Relaxed point defects in In3Ga2Al4As9 (Imm2)

Each is one defect in a periodic cell, named by the atoms that it adds and removes. Nearby atoms may have rearranged, and its site needn't be the most stable one. Unless it was free, the lattice is the bulk crystal's, which may come from another functional.

One As vacancy (Al12As26Ga6In9, charge -3), relaxed in r2SCAN:
53
Lattice="12.3126 0 0 0 -12.3249 0 6.1563 -6.1625 -8.7352" pbc="T T T"
Al 14.497 -14.354 -8.731
Al 10.19 -10.316 -8.733
In 10.22 -6.164 -8.733
In 6.115 -6.165 -8.641
Ga 6.382 -13.805 -8.493
Ga 18.157 -10.822 -8.546
As 10.135 -12.355 -7.375
As 14.537 -12.306 -7.357
As 6.175 -16.219 -7.258
As 6.117 -8.471 -7.282
As 10.254 -16.324 -7.201
As 14.403 -16.305 -7.194
As 10.234 -8.347 -7.227
As 14.37 -8.319 -7.217
In 7.652 -12.542 -6.068
In 4.672 -12.06 -6.019
In 12.319 -12.286 -5.858
Al 4.184 -16.356 -5.831
Ga 12.323 -16.399 -5.831
Al 8.141 -8.375 -5.841
Al 4.142 -8.242 -5.824
Ga 12.304 -8.235 -5.828
Al 8.163 -4.13 -5.817
As 8.17 -6.263 -4.588
As 4.11 -6.136 -4.572
As 12.294 -6.159 -4.516
As 4.132 -14.375 -4.368
As 8.202 -14.536 -4.288
As 12.323 -14.453 -4.304
As 8.232 -10.319 -4.341
As 12.324 -10.148 -4.269
As 4.121 -10.114 -4.248
Al 10.238 -14.392 -2.936
Al 2.073 -10.229 -2.886
Ga 6.218 -10.223 -2.92
Al 10.236 -10.186 -2.886
In 6.148 -6.176 -2.921
In 10.186 -6.187 -2.91
In 2.081 -6.149 -2.918
Al 2.062 -2.108 -2.901
Ga 6.147 -2.129 -2.918
As 1.995 -12.344 -1.61
As 6.133 -12.345 -1.61
As 10.259 -12.32 -1.619
As 2.132 -8.292 -1.407
As 10.183 -3.99 -1.432
As 6.256 -8.3 -1.344
As 10.415 -8.277 -1.328
As 1.941 -4.06 -1.305
As 6.106 -4.042 -1.342
In 8.194 -12.307 -0.002
Al 4.155 -8.221 -0.018
Al 8.192 -4.115 -0.01

One As vacancy (Al12As26Ga6In9, charge +1), relaxed in r2SCAN:
53
Lattice="12.3126 0 0 0 -12.3249 0 6.1563 -6.1625 -8.7352" pbc="T T T"
In 10.244 -18.472 -8.727
In 14.321 -18.474 -8.719
Al 10.265 -14.4 -8.684
Al 14.394 -14.397 -8.676
Al 10.271 -10.275 -8.672
Al 14.404 -10.282 -8.659
As 10.055 -12.345 -7.372
As 14.556 -12.349 -7.34
As 10.265 -16.332 -7.182
As 14.386 -16.334 -7.173
As 10.268 -8.307 -7.214
As 14.388 -8.308 -7.203
As 6.178 -8.236 -7.156
As 6.174 -16.318 -7.128
In 4.571 -12.327 -5.874
In 7.712 -12.311 -5.909
In 12.288 -12.325 -5.858
Ga 12.324 -16.403 -5.824
Ga 12.325 -8.262 -5.843
Al 4.092 -8.242 -5.788
Al 8.258 -8.245 -5.792
Al 4.087 -4.084 -5.768
Al 8.257 -4.073 -5.77
As 12.287 -6.181 -4.554
As 4.102 -6.174 -4.492
As 8.161 -6.169 -4.504
As 4.152 -14.467 -4.276
As 8.173 -14.45 -4.295
As 12.316 -14.471 -4.308
As 4.148 -10.188 -4.304
As 8.168 -10.186 -4.318
As 12.313 -10.177 -4.308
Al 10.251 -14.38 -2.95
Al 10.231 -10.305 -2.981
Al 14.384 -10.311 -2.978
Al 14.372 -14.376 -2.949
Ga 6.163 -10.205 -2.876
In 10.254 -6.159 -2.939
In 14.311 -6.166 -2.944
In 6.131 -6.146 -2.848
Ga 6.171 -2.12 -2.843
As 2.031 -12.338 -1.612
As 6.133 -12.324 -1.603
As 10.219 -12.337 -1.617
As 10.217 -8.353 -1.45
As 2.106 -8.349 -1.438
As 2.103 -4.018 -1.394
As 10.241 -4.007 -1.396
As 6.176 -8.289 -1.318
As 6.187 -4.029 -1.283
Ga 12.315 -8.687 -0.294
Ga 12.329 -3.703 -0.194
In 12.275 -12.279 -0.024

One As vacancy (Al12As26Ga6In9, charge -1), loosely relaxed in r2SCAN:
53
Lattice="12.3126 0 0 0 -12.3249 0 6.1563 -6.1625 -8.7352" pbc="T T T"
In 14.334 -18.478 -8.729
In 18.456 -18.404 -8.727
Al 10.17 -14.377 -8.72
Al 10.264 -10.286 -8.676
Al 14.404 -10.314 -8.675
Ga 18.225 -14.087 -8.529
As 14.575 -12.369 -7.354
As 10.07 -12.336 -7.345
As 6.145 -16.29 -7.186
As 10.232 -16.322 -7.191
As 14.381 -16.331 -7.189
As 6.186 -8.29 -7.179
As 10.267 -8.314 -7.215
As 14.384 -8.329 -7.219
In 4.866 -12.501 -6.175
In 12.327 -12.305 -5.87
Al 8.179 -16.409 -5.804
Ga 12.309 -16.41 -5.845
In 7.789 -12.245 -5.765
Al 4.103 -8.326 -5.795
Al 8.252 -8.27 -5.781
Ga 12.327 -8.26 -5.828
Al 4.126 -4.141 -5.796
As 4.08 -6.235 -4.519
As 8.149 -6.174 -4.529
As 12.278 -6.175 -4.54
As 4.189 -14.477 -4.353
As 4.137 -10.318 -4.389
As 8.214 -14.486 -4.28
As 12.333 -14.468 -4.32
As 12.339 -10.174 -4.286
As 8.234 -10.135 -4.212
Al 14.42 -14.353 -2.998
Al 10.284 -10.283 -2.91
Al 2.101 -10.228 -2.922
Ga 6.122 -10.214 -2.915
In 6.113 -6.187 -2.875
In 10.214 -6.247 -2.934
In 14.323 -6.234 -2.916
Ga 6.178 -2.141 -2.869
Al 10.275 -2.083 -2.943
As 10.249 -12.367 -1.606
As 2.031 -12.33 -1.629
As 6.139 -12.343 -1.615
As 10.204 -8.379 -1.424
As 2.123 -4.009 -1.442
As 10.25 -4.047 -1.418
As 1.94 -8.304 -1.322
As 6.102 -8.313 -1.326
As 6.177 -4.057 -1.305
Ga 12.338 -3.75 -0.224
In 4.084 -12.308 0.001
Al 8.199 -8.232 -0.005

One As vacancy (Al12As26Ga6In9, charge -2, atomic moments summing to 0.6 μB), relaxed in r2SCAN:
53
Lattice="12.3126 0 0 0 -12.3249 0 6.1563 -6.1625 -8.7352" pbc="T T T"
In 14.353 -18.477 -8.728
Al 14.46 -14.368 -8.722
Al 10.218 -10.312 -8.72
Al 14.403 -10.295 -8.719
In 10.219 -6.157 -8.721
Ga 6.219 -13.779 -8.649
In 6.124 -6.145 -8.638
As 10.065 -12.347 -7.352
As 6.16 -16.15 -7.273
As 14.579 -12.33 -7.334
As 6.144 -8.517 -7.308
As 10.244 -16.31 -7.201
As 14.396 -16.315 -7.19
As 10.243 -8.345 -7.228
As 14.382 -8.329 -7.217
In 7.638 -12.387 -5.909
In 12.304 -12.294 -5.852
Al 4.161 -8.292 -5.852
Al 8.151 -8.344 -5.852
Al 4.176 -16.376 -5.842
Al 8.154 -16.406 -5.835
Ga 12.316 -16.402 -5.838
In 4.628 -12.245 -5.825
Ga 12.311 -8.242 -5.838
As 4.137 -6.177 -4.614
As 8.139 -6.224 -4.618
As 12.299 -6.165 -4.536
As 4.14 -14.463 -4.29
As 8.199 -14.503 -4.282
As 12.321 -14.459 -4.308
As 8.223 -10.231 -4.283
As 12.324 -10.153 -4.276
As 4.13 -10.139 -4.238
In 2.104 -6.165 -2.98
In 10.17 -6.183 -2.971
Al 2.061 -10.228 -2.884
Ga 6.199 -10.209 -2.872
Al 10.255 -10.222 -2.889
In 6.139 -6.17 -2.925
Al 2.05 -2.083 -2.904
Ga 6.174 -2.144 -2.864
Al 10.253 -2.075 -2.925
As 1.999 -12.334 -1.602
As 6.131 -12.345 -1.591
As 10.264 -12.333 -1.606
As 2.08 -8.267 -1.412
As 10.329 -8.28 -1.391
As 2.033 -4.058 -1.383
As 10.224 -4.026 -1.436
As 6.209 -8.273 -1.321
As 6.154 -4.068 -1.308
Al 4.098 -8.209 -0.005
Ga 12.213 -4.61 0

One As vacancy (Al12As26Ga6In9, charge -4, atomic moments summing to 0.6 μB), relaxed in r2SCAN:
53
Lattice="12.3126 0 0 0 -12.3249 0 6.1563 -6.1625 -8.7352" pbc="T T T"
In 6.108 -6.18 -8.611
Ga 6.01 -10.904 -8.49
Ga 6.26 -13.741 -8.386
As 10.168 -12.333 -7.406
As 14.474 -12.318 -7.376
As 6.135 -8.489 -7.279
As 10.249 -16.307 -7.205
As 14.394 -16.311 -7.189
As 6.163 -16.233 -7.249
As 10.246 -8.339 -7.233
As 14.377 -8.322 -7.216
In 7.637 -12.431 -6.166
In 4.605 -12.217 -6.068
In 12.298 -12.278 -5.864
Al 4.182 -16.399 -5.821
Ga 12.314 -16.388 -5.82
Al 8.148 -8.358 -5.836
Al 4.157 -8.29 -5.824
Ga 12.307 -8.226 -5.821
Al 8.155 -4.103 -5.811
As 4.104 -6.184 -4.568
As 8.192 -6.241 -4.582
As 12.3 -6.15 -4.501
As 4.12 -14.429 -4.352
As 8.209 -14.469 -4.328
As 12.317 -14.439 -4.293
As 8.23 -10.305 -4.344
As 4.091 -10.189 -4.284
As 12.317 -10.141 -4.261
Ga 6.189 -10.236 -2.955
Al 2.072 -10.194 -2.869
Al 10.22 -10.177 -2.884
In 6.155 -6.18 -2.93
In 10.191 -6.166 -2.878
In 2.088 -6.142 -2.891
Al 2.081 -2.1 -2.903
Ga 6.167 -2.122 -2.945
Al 10.22 -2.091 -2.92
As 1.981 -12.329 -1.608
As 6.13 -12.346 -1.62
As 10.262 -12.321 -1.621
As 2.061 -8.27 -1.359
As 6.227 -8.322 -1.369
As 6.165 -4.029 -1.367
As 10.262 -3.988 -1.372
As 10.387 -8.279 -1.32
As 2.019 -4.013 -1.33
In 4.057 -12.316 -0.003
In 8.195 -12.309 -0.008
Al 4.132 -8.204 -0.034
Al 8.305 -8.201 -0.007
Al 4.095 -4.139 -0.026
Al 8.232 -4.121 -0.014

One Ga vacancy (Al12As27Ga5In9, charge -3), relaxed in r2SCAN:
53
Lattice="12.3126 0 0 0 -12.3249 0 6.1563 -6.1625 -8.7352" pbc="T T T"
In 10.213 -18.452 -8.729
In 14.361 -18.451 -8.721
Ga 6.152 -10.367 -8.653
Al 14.385 -10.264 -8.734
In 6.127 -18.356 -8.623
As 6.109 -12.636 -7.713
As 10.222 -12.353 -7.453
As 14.335 -12.351 -7.438
As 10.23 -16.29 -7.196
As 14.386 -16.302 -7.165
As 6.138 -16.146 -7.247
As 6.175 -8.319 -7.232
As 10.27 -8.319 -7.217
As 14.38 -8.317 -7.206
In 8.013 -12.304 -5.954
In 4.219 -12.338 -5.948
Al 8.106 -16.423 -5.848
Ga 12.296 -16.406 -5.821
In 12.267 -12.261 -5.815
Al 4.147 -8.27 -5.819
Al 8.203 -8.268 -5.811
Ga 12.32 -8.217 -5.787
Al 4.2 -4.122 -5.831
As 4.07 -6.193 -4.526
As 8.22 -6.178 -4.534
As 12.294 -6.146 -4.469
As 4.09 -14.476 -4.323
As 8.209 -14.456 -4.331
As 12.31 -14.449 -4.288
As 4.129 -10.223 -4.333
As 8.251 -10.207 -4.302
As 12.336 -10.132 -4.233
Ga 6.155 -14.397 -2.94
Al 2.126 -10.159 -2.865
Ga 6.183 -10.226 -2.944
In 6.148 -6.186 -2.928
Al 2.062 -2.07 -2.891
Al 10.239 -2.065 -2.901
Al 10.256 -10.135 -2.821
In 2.059 -6.261 -2.833
In 10.211 -6.266 -2.822
As 1.994 -12.301 -1.614
As 6.139 -12.321 -1.609
As 10.267 -12.305 -1.607
As 6.209 -8.324 -1.366
As 2.046 -4.009 -1.373
As 6.169 -4.004 -1.385
As 10.269 -4.001 -1.384
As 1.981 -8.334 -1.293
As 10.455 -8.299 -1.224
Al 8.313 -8.258 -0.063
Al 4.08 -8.249 -0.098
Al 4.105 -4.106 -0.007

One Ga vacancy (Al12As27Ga5In9, charge -2, atomic moments summing to 0.5 μB), relaxed in r2SCAN:
53
Lattice="12.3126 0 0 0 -12.3249 0 6.1563 -6.1625 -8.7352" pbc="T T T"
In 10.222 -18.461 -8.726
In 14.354 -18.459 -8.726
In 18.431 -18.428 -8.684
Al 10.265 -10.267 -8.733
Al 14.384 -10.264 -8.734
Ga 6.131 -10.381 -8.65
As 6.121 -12.662 -7.701
As 10.222 -12.34 -7.429
As 14.345 -12.348 -7.438
As 6.165 -16.26 -7.218
As 10.253 -16.303 -7.188
As 14.364 -16.295 -7.195
As 6.166 -8.335 -7.224
As 10.264 -8.318 -7.213
As 14.371 -8.316 -7.211
In 4.221 -12.318 -5.946
In 8.01 -12.293 -5.94
Al 4.128 -16.384 -5.838
Al 8.171 -16.407 -5.816
Ga 12.307 -16.401 -5.81
In 12.281 -12.27 -5.813
Al 4.127 -8.255 -5.827
Al 8.2 -8.266 -5.811
Ga 12.318 -8.224 -5.797
As 4.081 -6.165 -4.536
As 8.21 -6.18 -4.529
As 12.278 -6.154 -4.479
As 12.313 -14.452 -4.285
As 4.097 -14.449 -4.317
As 8.213 -14.442 -4.321
As 4.127 -10.201 -4.331
As 8.243 -10.199 -4.298
As 12.318 -10.137 -4.243
Al 2.098 -10.212 -2.898
Ga 6.179 -10.221 -2.942
In 6.148 -6.162 -2.915
Al 2.059 -2.084 -2.898
Ga 6.161 -2.069 -2.931
Al 10.244 -2.072 -2.901
Al 10.246 -10.13 -2.825
In 10.206 -6.266 -2.816
In 2.022 -6.198 -2.848
As 2.007 -12.324 -1.617
As 6.136 -12.314 -1.612
As 10.249 -12.306 -1.623
As 6.202 -8.312 -1.378
As 2.038 -4.004 -1.35
As 6.167 -3.992 -1.376
As 10.268 -4.008 -1.383
As 2.069 -8.339 -1.348
As 10.469 -8.308 -1.219
Al 8.311 -8.24 -0.075
Al 4.12 -8.237 -0.038

One Al vacancy (Al11As27Ga6In9, charge -3), relaxed in r2SCAN:
53
Lattice="12.3126 0 0 0 -12.3249 0 6.1563 -6.1625 -8.7352" pbc="T T T"
In 6.15 -18.453 -8.722
In 14.319 -18.454 -8.723
Al 10.267 -10.36 -8.666
Ga 6.17 -10.27 -8.733
In 10.223 -18.373 -8.624
As 10.219 -12.609 -7.697
As 14.317 -12.35 -7.453
As 6.131 -12.352 -7.419
As 10.23 -16.143 -7.279
As 6.17 -16.3 -7.173
As 14.342 -16.294 -7.188
As 6.173 -8.315 -7.199
As 10.275 -8.335 -7.242
As 14.38 -8.316 -7.203
Ga 12.193 -16.419 -5.864
In 8.322 -12.325 -5.944
In 12.121 -12.291 -5.946
Al 8.294 -16.445 -5.844
Al 16.407 -16.416 -5.821
In 16.364 -12.267 -5.812
Al 8.254 -8.281 -5.818
Ga 12.299 -8.251 -5.797
Al 4.118 -8.234 -5.788
As 4.091 -6.159 -4.489
As 8.174 -6.195 -4.538
As 12.331 -6.163 -4.51
As 4.092 -14.463 -4.301
As 8.205 -14.474 -4.325
As 12.31 -14.449 -4.328
As 8.246 -10.219 -4.316
As 12.357 -10.198 -4.289
As 4.122 -10.138 -4.233
Al 10.294 -10.245 -2.931
Ga 6.227 -10.14 -2.855
In 10.246 -6.193 -2.927
Al 10.263 -2.086 -2.94
Al 14.342 -2.075 -2.904
Ga 6.162 -2.049 -2.898
Al 2.052 -10.136 -2.818
In 2.022 -6.274 -2.823
In 6.168 -6.253 -2.84
As 2.05 -12.314 -1.613
As 6.102 -12.29 -1.597
As 10.24 -12.338 -1.615
As 10.29 -8.337 -1.378
As 2.07 -4.011 -1.378
As 6.149 -4.001 -1.38
As 10.26 -4.009 -1.388
As 6.057 -8.312 -1.273
As 2.258 -8.302 -1.206
Al 8.175 -8.251 -0.087
Ga 0.094 -8.248 -0.074
Al 8.201 -4.097 0

One Al vacancy (Al11As27Ga6In9, charge -2, atomic moments summing to 0.6 μB), relaxed in r2SCAN:
53
Lattice="12.3126 0 0 0 -12.3249 0 6.1563 -6.1625 -8.7352" pbc="T T T"
In 14.33 -18.465 -8.72
In 18.454 -18.459 -8.724
In 10.221 -18.444 -8.694
Al 10.253 -10.386 -8.659
Ga 6.17 -10.27 -8.733
Al 14.362 -10.262 -8.729
As 10.226 -12.649 -7.682
As 6.136 -12.347 -7.419
As 14.319 -12.342 -7.435
As 6.147 -16.288 -7.202
As 10.259 -16.269 -7.231
As 14.365 -16.306 -7.184
As 10.27 -8.352 -7.236
As 6.165 -8.314 -7.205
As 14.376 -8.318 -7.201
In 8.32 -12.302 -5.942
In 12.121 -12.279 -5.936
Al 4.103 -16.414 -5.808
Al 8.215 -16.371 -5.841
Ga 12.267 -16.392 -5.826
In 16.375 -12.274 -5.81
Al 8.236 -8.262 -5.829
Al 4.117 -8.24 -5.794
Ga 12.299 -8.25 -5.803
As 8.187 -6.162 -4.552
As 4.078 -6.166 -4.493
As 12.321 -6.165 -4.512
As 4.097 -14.466 -4.297
As 8.206 -14.441 -4.313
As 12.317 -14.43 -4.314
As 8.241 -10.195 -4.317
As 12.348 -10.189 -4.289
As 4.109 -10.143 -4.24
Ga 6.204 -10.182 -2.884
Al 10.288 -10.235 -2.932
In 6.138 -6.208 -2.854
In 10.245 -6.165 -2.917
Ga 6.155 -2.065 -2.9
Al 10.267 -2.081 -2.93
Al 14.351 -2.084 -2.9
Al 2.042 -10.132 -2.825
In 2.016 -6.272 -2.82
As 2.029 -12.313 -1.628
As 6.122 -12.309 -1.605
As 10.238 -12.327 -1.62
As 10.284 -8.32 -1.391
As 2.07 -4.019 -1.374
As 6.144 -4.006 -1.361
As 10.26 -3.997 -1.378
As 6.128 -8.326 -1.315
As 2.261 -8.311 -1.206
Ga 0.086 -8.225 -0.089
Al 8.207 -8.243 -0.043

One In vacancy (Al12As27Ga6In8, charge -3), relaxed in r2SCAN:
53
Lattice="12.3126 0 0 0 -12.3249 0 6.1563 -6.1625 -8.7352" pbc="T T T"
Al 10.274 -14.524 -8.672
Ga 6.182 -10.223 -8.731
Al 10.281 -10.183 -8.634
As 10.268 -12.371 -7.48
As 14.339 -12.338 -7.452
As 10.251 -16.585 -7.398
As 6.154 -12.329 -7.43
As 10.256 -8.155 -7.322
As 6.176 -16.341 -7.2
As 14.342 -16.346 -7.209
As 6.184 -8.284 -7.204
As 14.336 -8.295 -7.218
Al 8.319 -16.415 -5.912
Ga 12.186 -16.379 -5.902
Al 8.312 -8.287 -5.875
Ga 12.205 -8.285 -5.866
Al 16.41 -8.239 -5.853
Al 16.41 -16.397 -5.847
In 8.238 -12.335 -5.818
In 12.276 -12.327 -5.792
In 16.394 -12.312 -5.801
As 8.17 -6.182 -4.571
As 12.289 -6.17 -4.563
As 4.072 -6.161 -4.536
As 4.12 -14.484 -4.294
As 8.24 -14.516 -4.318
As 12.37 -14.489 -4.271
As 8.236 -10.173 -4.28
As 4.114 -10.137 -4.285
As 12.371 -10.173 -4.249
Ga 6.199 -14.278 -2.878
Ga 6.184 -10.351 -2.879
Al 10.297 -10.293 -2.912
In 10.232 -6.158 -2.949
In 6.14 -6.132 -2.902
In 14.307 -6.128 -2.903
Al 10.291 -2.066 -2.928
Al 2.091 -14.273 -2.823
Al 2.094 -10.364 -2.828
As 10.246 -12.348 -1.576
As 5.835 -12.313 -1.503
As 2.382 -12.312 -1.393
As 2.083 -8.318 -1.403
As 6.155 -8.326 -1.404
As 10.271 -8.327 -1.404
As 2.092 -3.972 -1.358
As 6.149 -3.96 -1.378
As 10.266 -4.003 -1.381
In 0.132 -12.311 -0.096
In 8.028 -12.316 -0.101
Ga 0.029 -8.257 -0.005
Al 8.205 -8.269 -0.011
Al 8.2 -4.069 0

One In vacancy (Al12As27Ga6In8, charge -2, atomic moments summing to 0.5 μB), relaxed in r2SCAN:
53
Lattice="12.3126 0 0 0 -12.3249 0 6.1563 -6.1625 -8.7352" pbc="T T T"
Al 10.258 -14.524 -8.656
Al 10.273 -10.205 -8.652
As 10.258 -12.372 -7.465
As 14.325 -12.335 -7.453
As 10.261 -16.598 -7.393
As 6.149 -12.329 -7.444
As 10.274 -8.211 -7.271
As 6.187 -16.339 -7.204
As 14.336 -16.326 -7.192
As 6.187 -8.283 -7.218
As 14.339 -8.307 -7.208
Al 8.32 -16.412 -5.913
Ga 12.179 -16.379 -5.887
Al 16.417 -16.412 -5.858
Al 8.276 -8.253 -5.862
Al 16.417 -8.222 -5.861
In 8.216 -12.333 -5.827
In 12.271 -12.329 -5.79
In 16.393 -12.314 -5.825
Ga 12.235 -8.277 -5.827
As 8.175 -6.166 -4.56
As 4.071 -6.161 -4.537
As 12.295 -6.164 -4.549
As 4.099 -14.49 -4.324
As 8.234 -14.506 -4.317
As 12.36 -14.484 -4.267
As 8.214 -10.18 -4.277
As 4.082 -10.135 -4.314
As 12.353 -10.185 -4.239
Ga 6.159 -14.365 -2.925
Ga 6.117 -10.255 -2.906
Al 10.278 -10.281 -2.9
In 10.236 -6.157 -2.94
In 6.135 -6.135 -2.912
In 14.314 -6.134 -2.896
Al 10.284 -2.069 -2.92
Al 2.089 -14.283 -2.837
Al 2.083 -10.354 -2.831
As 5.959 -12.326 -1.589
As 10.262 -12.345 -1.571
As 2.438 -12.317 -1.418
As 2.084 -8.322 -1.399
As 6.141 -8.304 -1.383
As 10.267 -8.321 -1.399
As 2.091 -3.972 -1.366
As 6.148 -3.98 -1.373
As 10.268 -4.001 -1.379
In 0.167 -12.303 -0.082
In 8.076 -12.309 -0.024
Ga 0.029 -8.257 -0.011
Al 8.207 -8.262 -0.01
Ga 0.029 -4.063 -0.005
Al 8.206 -4.073 -0.003

One interstitial As atom (Al12As28Ga6In9, charge +1), loosely relaxed in r2SCAN:
55
Lattice="12.3126 0 0 0 -12.3249 0 6.1563 -6.1625 -8.7352" pbc="T T T"
Ga 6.214 -10.241 -8.688
Al 14.35 -10.233 -8.713
Ga 6.208 -14.479 -8.614
Al 14.248 -14.507 -8.574
As 10.219 -12.349 -7.491
As 14.316 -12.342 -7.454
As 6.119 -12.347 -7.426
As 10.227 -16.336 -7.308
As 10.299 -8.352 -7.342
As 14.51 -8.31 -7.284
As 6.215 -8.299 -7.214
As 6.203 -16.416 -7.132
As 14.358 -16.42 -7.115
Ga 12.438 -8.306 -6.065
Ga 12.234 -16.332 -5.928
Al 8.281 -8.285 -5.896
Al 8.281 -16.396 -5.844
In 8.189 -12.31 -5.84
In 12.248 -12.289 -5.843
In 16.364 -12.328 -5.817
Al 4.181 -8.266 -5.822
Al 4.135 -4.13 -5.784
As 12.401 -6.171 -4.86
As 8.218 -6.193 -4.612
As 4.138 -6.214 -4.49
As 12.343 -10.11 -4.359
As 4.099 -14.498 -4.319
As 8.21 -14.477 -4.338
As 12.303 -14.467 -4.348
As 4.108 -10.173 -4.295
As 8.205 -10.164 -4.312
As 10.408 -7.254 -4.09
Al 10.26 -14.372 -2.993
Al 14.358 -10.264 -2.951
Al 10.277 -10.148 -2.987
In 14.278 -6.182 -2.967
Ga 6.159 -2.088 -2.952
Al 14.352 -2.111 -2.956
Ga 6.16 -10.274 -2.941
In 6.195 -6.194 -2.84
In 10.123 -6.215 -1.854
As 2.001 -12.355 -1.681
As 10.263 -12.295 -1.705
As 6.157 -12.35 -1.647
As 6.155 -8.367 -1.372
As 1.984 -8.33 -1.431
As 2.025 -4.034 -1.427
As 6.186 -3.996 -1.397
As 10.268 -3.792 -1.249
As 10.181 -8.646 -1.008
In 4.07 -12.346 -0.088
In 8.224 -12.306 -0.063
Al 4.054 -8.24 -0.07
Al 4.1 -4.132 -0.084
In 12.279 -12.333 -0.039

One interstitial As atom (Al12As28Ga6In9, charge +3), loosely relaxed in r2SCAN:
55
Lattice="12.3126 0 0 0 -12.3249 0 6.1563 -6.1625 -8.7352" pbc="T T T"
Ga 6.189 -14.401 -8.703
Al 14.355 -14.421 -8.722
Al 10.275 -10.34 -8.708
Al 14.35 -10.257 -8.722
Ga 6.21 -10.248 -8.694
As 14.366 -12.337 -7.469
As 10.236 -12.382 -7.423
As 6.114 -12.322 -7.435
As 14.551 -8.256 -7.35
As 6.083 -8.228 -7.305
As 6.158 -16.329 -7.176
As 10.25 -16.312 -7.219
As 14.383 -16.327 -7.176
As 10.318 -8.254 -7.226
Ga 12.64 -8.33 -5.964
Ga 12.282 -16.343 -5.886
In 12.315 -12.37 -5.868
Al 8.01 -8.321 -5.921
Al 4.116 -16.403 -5.803
Al 8.236 -16.39 -5.846
In 8.165 -12.376 -5.84
In 16.382 -12.322 -5.813
Al 4.146 -8.235 -5.794
As 10.336 -7.806 -4.626
As 12.31 -6.192 -4.591
As 4.08 -6.164 -4.514
As 8.219 -6.197 -4.513
As 4.099 -14.477 -4.308
As 8.197 -14.504 -4.289
As 12.327 -14.483 -4.293
As 4.108 -10.162 -4.313
As 8.174 -10.194 -4.331
As 12.374 -10.189 -4.344
Al 10.26 -14.316 -2.97
Al 10.267 -10.2 -2.998
Al 2.096 -10.25 -2.915
Ga 6.126 -10.261 -2.928
Al 2.07 -2.096 -2.924
Ga 6.135 -2.085 -2.932
In 2.065 -6.189 -2.809
In 6.07 -6.194 -2.802
In 10.182 -5.931 -2.522
As 2.006 -12.343 -1.654
As 10.228 -12.246 -1.695
As 6.125 -12.344 -1.643
As 2.055 -8.355 -1.37
As 6.168 -8.365 -1.37
As 10.276 -8.317 -1.38
As 6.163 -3.974 -1.355
As 2.066 -3.98 -1.344
As 10.282 -3.76 -1.26
In 4.064 -12.228 -0.061
In 8.184 -12.215 -0.079
In 12.259 -12.216 -0.076
Al 4.112 -8.254 -0.017

One interstitial As atom (Al12As28Ga6In9, charge -1), loosely relaxed in r2SCAN:
55
Lattice="12.3126 0 0 0 -12.3249 0 6.1563 -6.1625 -8.7352" pbc="T T T"
Al 10.327 -10.119 -8.656
In 14.33 -6.212 -8.719
As 11.279 -7.834 -8.151
As 14.403 -12.363 -7.472
As 10.32 -12.339 -7.526
As 6.185 -12.302 -7.446
As 6.133 -8.258 -7.279
As 6.175 -16.273 -7.218
As 14.408 -16.343 -7.215
As 14.504 -8.361 -7.184
As 10.278 -16.156 -7.121
As 10.007 -9.175 -6.36
In 8.28 -12.296 -5.876
In 12.332 -12.277 -5.852
Ga 12.361 -8.198 -5.864
Al 4.136 -16.411 -5.818
Ga 12.372 -16.387 -5.818
Al 8.201 -16.331 -5.811
In 4.119 -12.303 -5.821
Al 4.179 -8.265 -5.819
Al 8.017 -8.172 -5.767
As 8.212 -6.101 -4.559
As 4.139 -6.18 -4.536
As 12.349 -6.148 -4.532
As 4.152 -14.475 -4.302
As 8.235 -14.428 -4.292
As 12.373 -14.437 -4.306
As 4.179 -10.163 -4.271
As 8.223 -10.189 -4.283
As 12.449 -10.134 -4.291
Al 10.332 -10.229 -3.001
Ga 6.23 -10.329 -2.907
Al 2.126 -10.229 -2.931
In 6.197 -6.166 -2.913
In 2.094 -6.122 -2.897
In 10.273 -6.145 -2.947
Al 2.113 -2.084 -2.912
Ga 6.197 -2.099 -2.877
Al 10.309 -2.072 -2.935
As 1.947 -12.299 -1.684
As 10.204 -12.305 -1.676
As 6.111 -12.341 -1.587
As 6.217 -8.352 -1.427
As 2.119 -8.302 -1.401
As 10.303 -8.315 -1.445
As 6.219 -4.069 -1.391
As 10.308 -3.993 -1.407
As 2.133 -3.961 -1.344
In 12.222 -12.246 -0.039
In 3.879 -11.949 -0.045
Al 8.257 -8.271 -0.035
Ga 0.037 -8.195 -0.043
Al 4.186 -8.219 -0.035
Ga 0.049 -4.064 -0.029
Al 8.272 -4.098 -0.014

One interstitial As atom (Al12As28Ga6In9, charge -3), loosely relaxed in r2SCAN:
55
Lattice="12.3126 0 0 0 -12.3249 0 6.1563 -6.1625 -8.7352" pbc="T T T"
Al 10.352 -10.021 -8.613
As 11.278 -7.682 -8.289
In 9.267 -6.17 -7.934
As 14.42 -12.371 -7.474
As 10.331 -12.316 -7.548
As 6.209 -12.314 -7.446
As 6.046 -8.268 -7.287
As 14.437 -16.365 -7.229
As 6.192 -16.297 -7.234
As 10.311 -16.192 -7.162
As 14.49 -8.341 -7.215
As 9.966 -9.188 -6.289
Al 8.104 -7.782 -6.12
Ga 12.299 -8.174 -5.989
Al 4.162 -16.417 -5.833
Al 8.252 -16.367 -5.829
Ga 12.369 -16.379 -5.847
In 4.139 -12.312 -5.813
In 8.311 -12.283 -5.85
In 12.335 -12.273 -5.85
Al 4.136 -8.279 -5.814
As 12.339 -6.153 -4.563
As 4.142 -6.183 -4.523
As 8.247 -10.108 -4.374
As 8.143 -6.06 -4.443
As 4.194 -14.496 -4.302
As 8.27 -14.447 -4.327
As 12.415 -14.448 -4.31
As 4.196 -10.162 -4.272
As 12.466 -10.104 -4.321
Al 10.324 -10.248 -3.066
Al 10.334 -14.407 -2.964
In 10.268 -6.165 -2.958
Al 2.144 -14.361 -2.9
Ga 6.286 -10.42 -2.914
Al 2.143 -10.24 -2.94
In 2.076 -6.092 -2.903
Ga 6.28 -2.083 -2.876
In 6.157 -6.194 -2.817
As 2.139 -12.272 -1.673
As 10.265 -12.306 -1.719
As 6.052 -12.414 -1.518
As 10.315 -8.343 -1.463
As 6.214 -8.406 -1.413
As 2.126 -8.288 -1.416
As 6.216 -4.055 -1.368
As 10.319 -4.004 -1.421
As 2.145 -3.931 -1.328
In 8.215 -12.373 -0.079
In 12.318 -12.278 -0.11
Al 8.267 -8.284 -0.041
Ga 0.044 -8.214 -0.042
Al 4.192 -8.242 -0.023
Ga 0.049 -4.063 -0.018
Al 8.28 -4.099 -0.016
